Relaxed crystal structures

Lu2ZrO5 (P1), relaxed in r2SCAN:
{"group": "P1", "cell": {"a": 9.667, "b": 9.633, "c": 9.028, "alpha": 89.79, "beta": 89.8, "gamma": 119.75}, "sites": [["Zr", "1a", 0, 0, 0], ["Zr", "1a", 0.674, 0.3322, 0.3276], ["Zr", "1a", 0.335, 0.6555, 0.6667], ["Zr", "1a", 0.7272, 0.1381, 0.9737], ["Zr", "1a", 0.5534, 0.9273, 0.3347], ["Zr", "1a", 0.0881, 0.6219, 0.3032], ["Zr", "1a", 0.2239, 0.2447, 0.6412], ["Lu", "1a", 0.5987, 0.6931, 0.0089], ["Lu", "1a", 0.2645, 0.8768, 0.0007], ["Lu", "1a", 0.1315, 0.412, 0.0184], ["Lu", "1a", 0.4124, 0.281, 0.9788], ["Lu", "1a", 0.8858, 0.5917, 0.9745], ["Lu", "1a", 0.272, 0.0462, 0.3432], ["Lu", "1a", 0.9759, 0.2124, 0.3551], ["Lu", "1a", 0.7986, 0.7518, 0.3494], ["Lu", "1a", 0.3916, 0.4564, 0.3113], ["Lu", "1a", 0.9311, 0.3734, 0.6774], ["Lu", "1a", 0.6315, 0.5404, 0.6787], ["Lu", "1a", 0.4625, 0.0695, 0.6817], ["Lu", "1a", 0.7495, 0.9493, 0.653], ["Lu", "1a", 0.0514, 0.7822, 0.6383], ["O", "1a", 0.7711, 0.9581, 0.9104], ["O", "1a", 0.043, 0.837, 0.8806], ["O", "1a", 0.1684, 0.1932, 0.8714], ["O", "1a", 0.2004, 0.038, 0.1098], ["O", "1a", 0.9686, 0.1714, 0.111], ["O", "1a", 0.8389, 0.785, 0.1062], ["O", "1a", 0.4709, 0.2903, 0.2171], ["O", "1a", 0.6753, 0.1309, 0.2001], ["O", "1a", 0.8571, 0.5238, 0.2159], ["O", "1a", 0.8712, 0.3518, 0.4406], ["O", "1a", 0.6379, 0.5043, 0.4297], ["O", "1a", 0.5122, 0.1203, 0.4414], ["O", "1a", 0.1461, 0.6311, 0.5313], ["O", "1a", 0.3703, 0.4813, 0.5581], ["O", "1a", 0.5103, 0.8671, 0.5517], ["O", "1a", 0.5443, 0.6992, 0.7752], ["O", "1a", 0.3009, 0.8275, 0.7733], ["O", "1a", 0.1681, 0.4661, 0.7806], ["O", "1a", 0.1231, 0.6343, 0.0629], ["O", "1a", 0.3726, 0.4736, 0.0606], ["O", "1a", 0.4938, 0.0936, 0.9458], ["O", "1a", 0.8865, 0.3605, 0.9391], ["O", "1a", 0.6394, 0.5096, 0.934], ["O", "1a", 0.2019, 0.2206, 0.3963], ["O", "1a", 0.783, 0.9713, 0.3964], ["O", "1a", 0.0449, 0.8079, 0.3794], ["O", "1a", 0.1596, 0.4571, 0.2729], ["O", "1a", 0.5515, 0.7228, 0.2525], ["O", "1a", 0.3244, 0.8496, 0.2513], ["O", "1a", 0.8628, 0.5484, 0.7238], ["O", "1a", 0.4522, 0.2903, 0.7278], ["O", "1a", 0.71, 0.148, 0.7328], ["O", "1a", 0.8247, 0.7814, 0.5979], ["O", "1a", 0.2262, 0.0339, 0.5961], ["O", "1a", 0.9872, 0.1777, 0.6101]]}
